Relaxed structures from a DFT study of these cases:
- the reaction O-H* + MoCl5 → O-MoCl4* + HCl at a full inhibitor layer of butylphosphonic acid (bound by BuPO3H2 + OH* → PC4H10O3* + H2O; 3.4 per nm²), less one molecule per cell, on amorphous SiO2 with 4.1 OH per nm²
- MoCl5 adsorbed on a full inhibitor layer of butylphosphonic acid (bound by BuPO3H2 + OH* → PC4H10O3* + H2O; 3.4 per nm²), less one molecule per cell, on amorphous SiO2 with 4.1 OH per nm²
- the reaction O-H* + MoCl5 → O-MoCl4* + HCl at a full inhibitor layer of butylphosphonic acid (bound by BuPO3H2 + OH* → PC4H10O3* + H2O; 3.4 per nm²) on amorphous SiO2 with 4.1 OH per nm²
- the reaction [C4H9O3P]H* + MoCl5 → [C4H9O3P]MoCl4* + HCl at a full inhibitor layer of butylphosphonic acid (bound by BuPO3H2 + OH* → PC4H10O3* + H2O; 3.4 per nm²), less one molecule per cell, on amorphous SiO2 with 4.1 OH per nm²
- the reaction [C4H9O3P]H* + MoCl5 → [C4H9O3P]MoCl4* + HCl at a full inhibitor layer of butylphosphonic acid (bound by BuPO3H2 + OH* → PC4H10O3* + H2O; 3.4 per nm²) on amorphous SiO2 with 4.1 OH per nm²
- MoCl5 adsorbed on a full inhibitor layer of butylphosphonic acid (bound by BuPO3H2 + OH* → PC4H10O3* + H2O; 3.4 per nm²) on amorphous SiO2 with 4.1 OH per nm²

They can include metastable forms and reference structures, such as a clean host or a free molecule. Learned potentials proposed many of the starting structures, and made any amorphous part.

A slab (C16Cl5H48MoO68P4Si29, net moment 1 μB), relaxed in r2SCAN+rVV10 with the first 34 atoms held:
171
Lattice="12.0481 0 0 -0.1842 12.0409 0 0 0 30" pbc="T T F"
H 6.495 8.504 6
H 1.397 2.37 6.221
H 5.891 4.253 6.189
H 11.44 11.547 6.236
O 0.269 11.591 6.618
O 0.771 2.226 6.933
O 8.161 3.645 7.092
H 10.633 4.226 7.212
Si 6.606 3.958 7.436
Si 6.571 8.685 7.449
Si 0.771 0.764 7.654
O 7.192 10.182 7.744
H 2.94 4.14 7.884
Si 9.444 3.98 8.027
O 5.941 2.668 8.148
O 7.549 7.546 8.092
O 5.076 8.57 8.086
O 2.237 0.405 8.21
O 6.488 5.182 8.481
O 9.145 0.083 8.704
O 11.695 0.874 8.784
O 9.067 5.368 8.81
O 3.884 10.753 8.875
O 9.703 2.679 8.951
Si 7.654 6.183 8.968
Si 7.948 10.878 9.001
Si 3.326 0.06 9.346
Si 10.2 1.178 9.301
Si 4.285 9.267 9.312
O 8.806 9.659 9.647
O 2.968 8.441 9.835
O 6.863 11.426 10.101
O 5.329 9.28 10.562
O 2.308 11.819 10.685
Si 3.005 4.299 9.334
O 2.985 5.893 9.489
O 4.469 1.166 9.658
Si 5.361 2.517 9.671
O 4.378 3.751 9.984
O 1.794 3.6 10.156
O 7.313 6.456 10.518
Si 2.853 7.032 10.595
O 6.511 2.617 10.828
O 10.328 1.1 10.901
Si 9.191 9.468 11.214
O 1.419 6.831 11.335
O 11.707 3.288 11.535
O 10.671 10.011 11.475
O 4.144 7.031 11.591
Si 1.275 3.32 11.667
O 9.017 7.957 11.741
Si 7.094 11.484 11.706
O 9.014 3.173 11.796
Si 10.434 2.371 11.911
Si 4.977 8.405 11.924
Si 7.584 2.426 12.034
Si 7.666 7.077 11.958
Si 1.995 0.302 12.126
O 7.946 0.852 12.066
O 8.171 10.353 12.107
O 1.946 1.934 12.21
O 0.301 11.839 12.307
O 6.435 8 12.49
O 1.656 4.582 12.65
O 5.843 11.298 12.709
Si 1.143 6.122 12.771
O 3.943 9.253 12.835
Si 11.443 10.602 12.76
O 7.955 5.923 13.038
O 0.319 9.36 13.236
O 11.663 6.176 13.338
O 2.708 11.616 13.264
O 10.741 1.813 13.382
O 7.087 2.731 13.552
O 1.917 7.139 13.812
Si 3.344 10.28 13.939
O 10.413 11.216 13.877
H 7.845 10.074 14.214
Si 1.125 8.495 14.343
Si 5.949 11.238 14.367
Si 10.331 0.692 14.451
H 3.987 6.691 14.479
Si 8.399 5.781 14.587
O 4.917 6.915 14.641
O 8.801 0.975 14.848
O 7.128 10.248 14.832
O 6.251 0.694 14.937
Si 7.409 1.807 14.864
O 8.932 4.302 14.869
Si 11.205 6.579 14.864
O 9.613 6.84 14.914
O 2.264 9.496 14.887
O 4.536 10.701 14.909
O -0.029 7.926 15.334
O 7.131 6.254 15.527
O 11.308 0.907 15.72
H 9.313 4.161 15.793
O 5.124 4.655 15.785
P 5.592 6.061 15.799
O 11.691 5.391 15.859
O 7.337 2.627 16.275
H 4.985 3.489 16.784
H 3.494 8.001 16.788
H 11.198 10.444 16.823
H 0.823 10.998 16.813
O 9.963 4.165 17.221
H 3.175 6.303 17.157
P 11.557 0.699 17.272
P 11.233 4.934 17.33
C 5.256 6.909 17.333
O 5.101 2.697 17.413
H 5.828 7.84 17.371
C -0.116 11.042 17.376
C 3.749 7.186 17.471
P 6.6 2.39 17.642
H 10.475 7.152 17.68
O 0.468 1.704 17.772
H 0.404 3.155 17.848
O 0.394 4.189 17.925
Cl 4.938 10.563 17.858
H 9.576 0.048 17.964
O 10.165 0.838 17.98
Cl 8.201 10.382 18.04
O 6.785 0.963 18.103
H 5.616 6.262 18.139
H 7.376 4.507 18.238
C 11.091 6.457 18.263
H 0.045 6.894 18.329
H 0.207 9.403 18.698
C 7.321 3.552 18.774
H 2.309 7.959 18.848
C 0.073 10.486 18.79
H 8.357 3.243 18.94
C 3.328 7.559 18.892
H 2.168 10.952 18.95
H 3.957 8.377 19.257
H 11.198 10.623 19.366
Mo 6.457 11.394 19.359
H 2.741 5.564 19.519
H 9.478 5.835 19.539
C 1.257 11.074 19.549
H 1.306 0.11 19.672
C 10.477 6.269 19.65
H 9.835 8.315 19.8
H 5.475 3.866 19.861
C 3.372 6.388 19.864
H 4.387 6.005 19.983
C 6.532 3.684 20.079
H 11.069 5.548 20.224
H 7.026 5.754 20.405
C 10.383 7.588 20.41
Cl 4.938 0.403 20.501
H 11.391 7.997 20.541
H 6.572 2.741 20.628
Cl 8.263 0.355 20.655
Cl 6.377 9.548 20.696
H 1.63 9.337 20.797
H 3.027 6.689 20.855
C 1.439 10.409 20.906
C 7.078 4.805 20.955
H 8.141 4.624 21.148
H 2.282 10.84 21.447
H 0.545 10.524 21.523
H 8.674 7.108 21.652
C 9.706 7.446 21.765
H 5.267 5.122 22.105
C 6.328 4.927 22.273
H 9.683 8.4 22.295
H 10.229 6.723 22.396
H 6.407 4.003 22.85
H 6.726 5.739 22.883

A slab (C16Cl5H48MoO68P4Si29, net moment 1 μB), relaxed in r2SCAN+rVV10 with the first 34 atoms held:
171
Lattice="12.0481 0 0 -0.1842 12.0409 0 0 0 30" pbc="T T F"
H 6.495 8.504 6
H 1.397 2.37 6.221
H 5.891 4.253 6.189
H 11.44 11.547 6.236
O 0.269 11.591 6.618
O 0.771 2.226 6.933
O 8.161 3.645 7.092
H 10.633 4.226 7.212
Si 6.606 3.958 7.436
Si 6.571 8.685 7.449
Si 0.771 0.764 7.654
O 7.192 10.182 7.744
H 2.94 4.14 7.884
Si 9.444 3.98 8.027
O 5.941 2.668 8.148
O 7.549 7.546 8.092
O 5.076 8.57 8.086
O 2.237 0.405 8.21
O 6.488 5.182 8.481
O 9.145 0.083 8.704
O 11.695 0.874 8.784
O 9.067 5.368 8.81
O 3.884 10.753 8.875
O 9.703 2.679 8.951
Si 7.654 6.183 8.968
Si 7.948 10.878 9.001
Si 3.326 0.06 9.346
Si 10.2 1.178 9.301
Si 4.285 9.267 9.312
O 8.806 9.659 9.647
O 2.968 8.441 9.835
O 6.863 11.426 10.101
O 5.329 9.28 10.562
O 2.308 11.819 10.685
Si 3.007 4.301 9.334
O 2.997 5.895 9.49
O 4.469 1.165 9.659
Si 5.362 2.514 9.671
O 4.377 3.746 9.987
O 1.789 3.612 10.155
O 7.306 6.458 10.516
Si 2.857 7.033 10.595
O 6.508 2.612 10.833
O 10.33 1.099 10.901
Si 9.204 9.462 11.206
O 1.42 6.832 11.328
O 10.695 9.997 11.435
O 11.703 3.295 11.541
O 4.14 7.038 11.6
Si 1.272 3.327 11.666
O 9.029 7.947 11.727
Si 7.111 11.461 11.717
O 9.011 3.166 11.793
Si 10.434 2.368 11.912
Si 4.98 8.41 11.928
Si 7.585 2.415 12.034
Si 7.671 7.085 11.951
Si 1.996 0.31 12.123
O 7.939 0.844 12.085
O 8.198 10.35 12.085
O 1.942 1.941 12.206
O 0.309 11.834 12.311
O 6.431 7.987 12.497
O 1.658 4.587 12.653
Si 11.44 10.592 12.732
Si 1.152 6.13 12.766
O 3.954 9.26 12.848
O 5.881 11.255 12.751
O 7.966 5.916 13.02
O 0.309 9.346 13.214
O 11.668 6.182 13.329
O 2.73 11.641 13.254
O 10.74 1.807 13.382
O 7.1 2.73 13.56
O 1.918 7.147 13.812
O 10.391 11.202 13.827
Si 3.35 10.303 13.934
Si 1.129 8.51 14.327
Si 10.352 0.66 14.436
Si 5.969 11.229 14.404
Si 8.44 5.746 14.547
H 4.05 6.639 14.648
O 9.038 4.274 14.77
Si 11.215 6.601 14.844
O 4.972 6.905 14.783
O 7.162 10.249 14.84
O 8.854 1.018 14.916
Si 7.441 1.814 14.872
O 9.621 6.828 14.91
O 2.248 9.531 14.866
O 4.528 10.727 14.924
O 6.296 0.691 14.971
O -0.021 7.937 15.331
O 7.193 6.103 15.542
O 11.414 0.769 15.655
H 9.411 4.086 15.668
H 7.515 10.32 15.744
O 11.699 5.407 15.848
P 5.69 6.172 15.995
O 7.328 2.702 16.25
O 5.064 4.867 16.302
H 2.892 7.027 16.782
H 3.521 8.671 16.809
H 4.934 3.462 17.042
H 6.005 8.292 16.978
P 11.777 1.014 17.173
O 10.147 3.955 17.166
O 0.842 1.999 17.271
P 11.287 4.93 17.306
H 0.818 11.1 17.255
C 5.755 7.303 17.378
C 3.246 7.828 17.446
O 5.14 2.591 17.503
H 11.141 10.784 17.479
H 10.045 6.901 17.604
P 6.674 2.44 17.657
H 10.265 2.428 17.68
H 0.697 3.349 17.692
H 1.245 8.585 17.825
Cl 8.275 10.373 17.784
C -0.079 11.427 17.795
O 10.457 1.466 17.884
O 0.498 4.349 17.967
H 6.606 6.997 17.996
Cl 4.995 10.792 17.953
O 7.027 1.058 18.145
C 10.828 6.409 18.193
H 11.695 7.076 18.185
C 4.475 7.357 18.214
H 7.101 4.659 18.255
C 2.122 8.246 18.383
H 8.454 3.599 18.589
C 7.373 3.698 18.707
H 4.279 6.375 18.655
H 1.82 7.416 19.029
H 4.662 8.047 19.044
H 2.447 9.069 19.025
C 0.127 11.335 19.31
Mo 6.741 11.415 19.311
H 2.27 11.573 19.292
H 1.583 1.017 19.589
H 9.465 5.507 19.6
C 10.334 6.172 19.621
H 0.139 10.271 19.575
H 9.233 8.023 19.677
H 11.303 11.761 19.819
C 1.404 11.989 19.824
H 4.842 3.374 19.958
H 5.352 5.051 20.061
C 6.97 3.645 20.184
H 11.108 5.658 20.201
C 9.955 7.485 20.301
H 10.843 8.126 20.358
Cl 8.722 0.218 20.457
C 5.531 4.05 20.473
Cl 6.63 9.477 20.517
H 7.161 2.645 20.583
Cl 5.449 0.442 20.733
H 7.644 4.317 20.727
C 1.567 11.783 21.324
H 8.459 6.681 21.647
H 1.613 10.719 21.572
H 2.666 0.207 21.692
C 9.376 7.276 21.692
H 0.908 0.172 21.871
C 5.235 4.047 21.966
H 4.201 4.33 22.168
H 9.125 8.227 22.162
H 10.081 6.752 22.342
H 5.397 3.053 22.389
H 5.884 4.747 22.498

A slab (C16H48O68P4Si29), relaxed in r2SCAN+rVV10 with the first 34 atoms held:
165
Lattice="12.0481 0 0 -0.1842 12.0409 0 0 0 30" pbc="T T F"
H 6.495 8.504 6
H 1.397 2.37 6.221
H 5.891 4.253 6.189
H 11.44 11.547 6.236
O 0.269 11.591 6.618
O 0.771 2.226 6.933
O 8.161 3.645 7.092
H 10.633 4.226 7.212
Si 6.606 3.958 7.436
Si 6.571 8.685 7.449
Si 0.771 0.764 7.654
O 7.192 10.182 7.744
H 2.94 4.14 7.884
Si 9.444 3.98 8.027
O 5.941 2.668 8.148
O 7.549 7.546 8.092
O 5.076 8.57 8.086
O 2.237 0.405 8.21
O 6.488 5.182 8.481
O 9.145 0.083 8.704
O 11.695 0.874 8.784
O 9.067 5.368 8.81
O 3.884 10.753 8.875
O 9.703 2.679 8.951
Si 7.654 6.183 8.968
Si 7.948 10.878 9.001
Si 3.326 0.06 9.346
Si 10.2 1.178 9.301
Si 4.285 9.267 9.312
O 8.806 9.659 9.647
O 2.968 8.441 9.835
O 6.863 11.426 10.101
O 5.329 9.28 10.562
O 2.308 11.819 10.685
Si 3.003 4.305 9.333
O 3.002 5.898 9.491
O 4.469 1.165 9.661
Si 5.355 2.52 9.66
O 4.369 3.746 9.985
O 1.788 3.619 10.16
O 7.318 6.461 10.52
Si 2.864 7.035 10.598
O 6.529 2.65 10.78
O 10.329 1.087 10.904
Si 9.225 9.472 11.2
O 1.427 6.83 11.333
O 10.726 9.988 11.416
O 11.723 3.275 11.555
O 4.148 7.044 11.603
Si 1.289 3.326 11.675
O 9.034 7.962 11.731
Si 7.117 11.461 11.719
O 9.039 3.167 11.75
Si 10.447 2.358 11.915
Si 4.988 8.417 11.934
Si 7.591 2.461 11.986
Si 7.682 7.09 11.956
Si 2.007 0.31 12.127
O 7.874 0.875 12.084
O 8.247 10.389 12.081
O 1.969 1.942 12.208
O 0.315 11.847 12.324
O 6.442 7.995 12.501
O 1.669 4.589 12.661
Si 11.437 10.603 12.724
Si 1.16 6.132 12.772
O 5.919 11.156 12.767
O 3.963 9.253 12.871
O 7.986 5.93 13.03
O 0.306 9.368 13.236
O 11.678 6.18 13.342
O 2.741 11.634 13.254
O 10.733 1.805 13.396
O 7.107 2.871 13.479
O 1.92 7.16 13.81
O 10.351 11.207 13.783
Si 3.359 10.302 13.95
Si 1.132 8.517 14.333
Si 10.258 0.65 14.408
Si 5.936 11.326 14.412
Si 8.479 5.714 14.546
O 6.149 0.854 14.733
O 9.118 4.252 14.725
H 4.128 6.506 14.695
O 8.745 1.031 14.809
Si 7.367 1.909 14.776
O 5.04 6.81 14.802
Si 11.23 6.602 14.858
O 9.637 6.816 14.931
O 2.255 9.531 14.881
O 4.531 10.739 14.948
O 7.161 10.517 15.09
O -0.013 7.943 15.341
H 9.462 4.037 15.627
O 7.25 6.005 15.574
O 11.202 0.662 15.723
O 11.726 5.423 15.872
H 7.432 10.903 15.934
P 5.774 6.196 16.074
O 7.248 2.738 16.169
O 5.113 4.983 16.587
H 3.183 7.255 16.779
H 6.144 8.434 16.774
O 0.901 2.065 16.879
H 0.681 10.981 16.935
H 3.624 8.944 16.97
P 11.88 1.047 17.084
H 4.958 3.396 17.097
O 10.195 3.895 17.141
P 11.329 4.872 17.302
C 5.943 7.494 17.3
O 5.082 2.462 17.406
P 6.609 2.101 17.506
H 0.797 3.342 17.51
C 3.451 8.016 17.522
O 6.857 0.654 17.641
H 10.106 6.835 17.718
H 2.903 0.763 17.826
H 10.425 2.434 17.781
H 2.92 11.066 17.778
C 0.218 11.539 17.756
O 0.56 4.284 17.92
H 6.843 7.246 17.872
O 10.732 1.515 18.042
H 1.394 8.543 17.969
H 11.37 10.988 18.055
C 4.735 7.612 18.233
C 10.852 6.276 18.296
H 11.723 6.926 18.417
C 2.65 11.9 18.436
H 7.146 4.166 18.537
C 2.289 8.189 18.487
H 8.432 2.976 18.677
H 4.587 6.659 18.749
C 7.355 3.118 18.784
C 1.214 11.705 18.914
H 2.048 7.243 18.979
H 4.966 8.361 18.998
H 4.84 0.072 19.225
H 2.534 8.918 19.264
H 9.439 5.163 19.48
H 1.159 10.813 19.545
H 1.1 0.504 19.551
C 10.267 5.86 19.647
C 3.636 11.982 19.591
H 9.052 7.621 19.848
H 4.777 2.903 19.864
H 3.582 0.785 20.245
C 6.9 2.778 20.206
H 11.022 5.315 20.222
H 3.606 11.076 20.205
H 6.93 1.691 20.344
H 5.501 4.393 20.429
C 9.768 7.054 20.453
C 5.514 3.305 20.563
H 10.604 7.733 20.651
H 7.631 3.194 20.909
H 8.257 5.981 21.576
C 9.116 6.631 21.761
C 5.12 2.953 21.991
H 5.12 1.87 22.134
H 4.122 3.32 22.235
H 8.766 7.492 22.331
H 9.818 6.077 22.388
H 5.821 3.381 22.713

A slab (C16H48O68P4Si29), relaxed in r2SCAN+rVV10 with the first 34 atoms held:
165
Lattice="12.0481 0 0 -0.1842 12.0409 0 0 0 30" pbc="T T F"
H 6.495 8.504 6
H 1.397 2.37 6.221
H 5.891 4.253 6.189
H 11.44 11.547 6.236
O 0.269 11.591 6.618
O 0.771 2.226 6.933
O 8.161 3.645 7.092
H 10.633 4.226 7.212
Si 6.606 3.958 7.436
Si 6.571 8.685 7.449
Si 0.771 0.764 7.654
O 7.192 10.182 7.744
H 2.94 4.14 7.884
Si 9.444 3.98 8.027
O 5.941 2.668 8.148
O 7.549 7.546 8.092
O 5.076 8.57 8.086
O 2.237 0.405 8.21
O 6.488 5.182 8.481
O 9.145 0.083 8.704
O 11.695 0.874 8.784
O 9.067 5.368 8.81
O 3.884 10.753 8.875
O 9.703 2.679 8.951
Si 7.654 6.183 8.968
Si 7.948 10.878 9.001
Si 3.326 0.06 9.346
Si 10.2 1.178 9.301
Si 4.285 9.267 9.312
O 8.806 9.659 9.647
O 2.968 8.441 9.835
O 6.863 11.426 10.101
O 5.329 9.28 10.562
O 2.308 11.819 10.685
Si 2.996 4.293 9.331
O 2.992 5.888 9.473
O 4.471 1.165 9.665
Si 5.358 2.522 9.663
O 4.365 3.744 9.987
O 1.785 3.59 10.156
O 7.315 6.461 10.515
Si 2.863 7.026 10.579
O 6.533 2.671 10.782
O 10.328 1.093 10.908
Si 9.221 9.48 11.204
O 1.422 6.817 11.301
O 10.722 9.991 11.441
O 11.725 3.253 11.58
O 4.155 7.027 11.574
Si 1.293 3.298 11.674
O 9.042 7.966 11.721
Si 7.11 11.472 11.719
O 9.037 3.161 11.826
Si 10.446 2.34 11.947
Si 7.693 7.095 11.944
Si 4.996 8.395 11.92
O 7.886 0.884 12.042
Si 7.574 2.461 12.005
Si 2.017 0.285 12.14
O 8.233 10.392 12.084
O 1.974 1.919 12.221
O 0.33 11.816 12.35
O 6.457 8.006 12.485
O 1.68 4.572 12.641
Si 1.151 6.11 12.734
O 3.975 9.234 12.85
Si 11.444 10.58 12.755
O 5.909 11.232 12.783
O 8.004 5.932 13.01
O 11.669 6.173 13.29
O 0.296 9.337 13.279
O 2.75 11.6 13.269
O 10.755 1.77 13.425
O 7.02 2.828 13.491
O 1.932 7.117 13.772
O 10.37 11.187 13.827
Si 3.377 10.26 13.948
H 4.045 6.291 14.246
Si 1.147 8.46 14.337
Si 10.201 0.629 14.413
O 4.963 6.572 14.37
Si 5.952 11.31 14.438
Si 8.431 5.795 14.556
O 8.654 0.988 14.673
Si 7.316 1.898 14.8
O 8.947 4.303 14.845
Si 11.241 6.529 14.833
O 6.116 0.82 14.886
O 9.66 6.819 14.913
O 2.292 9.456 14.875
O 4.557 10.675 14.948
O 7.172 10.442 15.028
O 0.034 7.842 15.354
O 7.15 6.262 15.477
O 11.745 5.27 15.742
P 5.61 6.101 15.743
H 7.747 10.812 15.711
H 9.237 4.224 15.792
O 10.943 0.713 15.859
O 5.151 4.752 16.131
H 1.47 11.523 16.075
O 7.356 2.714 16.215
H 3.689 0.914 16.455
H 3.123 7.104 16.463
H 5.435 8.34 16.47
H 1.229 1.066 16.686
C 5.218 7.371 16.934
C 1.727 0.131 16.955
H 11.435 10.292 17.003
H 5.14 3.49 17.087
P 11.335 4.743 17.192
O 8.919 11.699 17.248
P 10.514 0.315 17.339
C 3.182 0.417 17.282
O 0.034 3.394 17.343
O 9.856 4.661 17.308
C 3.746 7.263 17.352
H 3.291 9.355 17.416
H 3.554 11.541 17.495
H 8.257 0.203 17.579
P 6.809 2.281 17.65
O 5.298 2.66 17.632
H 11.487 2.634 17.703
H 7.415 5.174 17.815
H 5.886 7.258 17.791
C 11.443 11.037 17.807
O 7.033 0.828 17.906
H 1.1 6.03 17.957
H 3.623 6.368 17.971
C 3.232 8.494 18.089
C 0.817 11.511 18.122
H 3.265 1.071 18.151
O 10.606 1.52 18.21
H 11.619 6.874 18.172
C 0.069 5.908 18.306
H 2.167 8.344 18.301
H 1.395 10.644 18.455
H 8.694 3.197 18.733
H 10.988 10.566 18.683
C 7.202 4.785 18.812
C 7.615 3.313 18.859
H 0.966 0.164 18.968
H 6.121 4.863 18.974
H 5.014 9.06 19.204
C 3.972 8.794 19.385
H 9.003 5.635 19.585
H 7.612 6.69 19.699
H 7.34 2.852 19.813
C 0.055 5.48 19.772
C 7.938 5.652 19.83
H 0.537 4.501 19.866
H 3.513 9.632 19.912
H 11.072 5.351 20.116
H 3.958 7.93 20.056
H 1.796 6.62 20.293
H 0.285 7.469 20.557
C 0.771 6.492 20.66
C 7.722 5.237 21.279
H 8.142 4.251 21.484
H 6.656 5.202 21.524
H 8.196 5.941 21.964
C 0.795 6.076 22.123
H 1.309 5.12 22.248
H 11.83 5.961 22.514
H 1.31 6.816 22.739

A slab (C16H48O68P4Si29), relaxed in r2SCAN+rVV10 with the first 34 atoms held:
165
Lattice="12.0481 0 0 -0.1842 12.0409 0 0 0 30" pbc="T T F"
H 6.495 8.504 6
H 1.397 2.37 6.221
H 5.891 4.253 6.189
H 11.44 11.547 6.236
O 0.269 11.591 6.618
O 0.771 2.226 6.933
O 8.161 3.645 7.092
H 10.633 4.226 7.212
Si 6.606 3.958 7.436
Si 6.571 8.685 7.449
Si 0.771 0.764 7.654
O 7.192 10.182 7.744
H 2.94 4.14 7.884
Si 9.444 3.98 8.027
O 5.941 2.668 8.148
O 7.549 7.546 8.092
O 5.076 8.57 8.086
O 2.237 0.405 8.21
O 6.488 5.182 8.481
O 9.145 0.083 8.704
O 11.695 0.874 8.784
O 9.067 5.368 8.81
O 3.884 10.753 8.875
O 9.703 2.679 8.951
Si 7.654 6.183 8.968
Si 7.948 10.878 9.001
Si 3.326 0.06 9.346
Si 10.2 1.178 9.301
Si 4.285 9.267 9.312
O 8.806 9.659 9.647
O 2.968 8.441 9.835
O 6.863 11.426 10.101
O 5.329 9.28 10.562
O 2.308 11.819 10.685
Si 3.009 4.3 9.335
O 3.016 5.895 9.48
O 4.473 1.162 9.659
Si 5.366 2.514 9.672
O 4.376 3.741 9.988
O 1.791 3.625 10.169
O 7.317 6.456 10.518
Si 2.868 7.03 10.587
O 6.521 2.622 10.822
O 10.322 1.085 10.905
Si 9.207 9.469 11.204
O 1.425 6.825 11.306
O 10.7 10.004 11.419
O 11.713 3.257 11.555
O 4.149 7.036 11.595
Si 1.279 3.323 11.679
O 9.029 7.96 11.737
Si 7.094 11.47 11.708
O 9.027 3.156 11.802
Si 10.438 2.344 11.931
Si 4.981 8.413 11.93
Si 7.583 2.433 12.041
Si 7.675 7.084 11.953
Si 2.012 0.31 12.133
O 7.91 0.851 12.091
O 8.197 10.36 12.098
O 1.973 1.944 12.211
O 0.311 11.861 12.324
O 6.445 8.007 12.487
O 1.626 4.595 12.664
Si 1.126 6.142 12.745
Si 11.436 10.614 12.716
O 5.852 11.222 12.708
O 3.938 9.26 12.834
O 7.97 5.927 13.036
O 0.324 9.385 13.206
O 11.632 6.246 13.272
O 2.736 11.629 13.269
O 10.734 1.792 13.413
O 7.107 2.788 13.55
O 1.899 7.156 13.789
O 10.332 11.193 13.776
Si 3.363 10.289 13.948
Si 1.128 8.525 14.311
H 7.883 10.123 14.273
Si 10.27 0.636 14.433
H 3.95 6.677 14.436
Si 5.955 11.239 14.369
Si 8.37 5.886 14.6
O 4.855 6.996 14.573
O 6.205 0.727 14.825
Si 11.181 6.655 14.794
O 8.767 1.006 14.855
Si 7.363 1.839 14.867
O 9.6 6.939 14.876
O 2.261 9.514 14.88
O 7.154 10.289 14.879
O 4.558 10.671 14.94
O 8.883 4.42 14.994
O -0.033 7.969 15.305
O 7.108 6.452 15.47
O 11.221 0.597 15.736
O 11.649 5.427 15.746
P 5.576 6.349 15.836
H 9.279 4.265 15.878
O 5.078 4.992 16.117
O 7.224 2.661 16.255
O 0.982 2.096 16.623
H 3.344 8.031 16.747
H 5.785 8.486 16.82
P 11.985 1.106 17.013
H 4.999 3.616 16.996
H 0.894 11.102 16.956
H 0.981 3.372 17.203
C 5.388 7.525 17.164
P 11.547 4.988 17.27
O 10.331 4.111 17.4
O 5.048 2.76 17.497
P 6.507 2.191 17.627
O 0.842 4.333 17.626
C 3.924 7.655 17.595
H 7.581 4.952 17.694
C 0.353 11.637 17.745
H 10.634 2.604 17.817
H 3.526 6.664 17.845
H 0.12 7.205 17.791
O 6.564 0.747 17.874
H 3.099 11.569 17.906
O 10.914 1.655 18.009
H 6.02 7.181 17.987
H 11.508 11.049 17.98
H 10.46 6.906 18.099
H 2.848 1.199 18.153
C 11.466 6.492 18.233
H 4.182 9.571 18.544
C 2.856 0.222 18.64
C 7.22 4.685 18.691
H 6.159 4.954 18.726
C 3.74 8.599 18.783
H 8.404 2.869 18.866
C 7.353 3.175 18.87
H 2.667 8.775 18.92
C 1.25 11.822 18.974
H 7.936 6.558 19.454
H 1.291 10.864 19.505
H 4.768 0.513 19.604
H 0.971 0.49 19.67
H 9.042 5.217 19.683
C 7.986 5.498 19.732
C 11.783 6.291 19.716
H 6.927 2.846 19.822
H 0.767 5.942 19.814
C 3.742 0.266 19.876
H 5.417 7.952 20.017
H 11.15 5.504 20.137
C 4.332 8.063 20.08
H 0.163 8.367 20.066
H 3.91 7.085 20.328
H 10.553 7.913 20.409
H 3.569 11.337 20.385
C 11.591 7.579 20.51
H 3.38 1.008 20.592
H 4.128 8.738 20.914
C 7.467 5.33 21.154
H 6.402 5.572 21.211
H 7.594 4.306 21.511
H 7.995 5.986 21.847
C -0.105 7.412 21.98
H 0.936 7.101 22.101
H 11.315 6.651 22.449
H 11.807 8.344 22.531
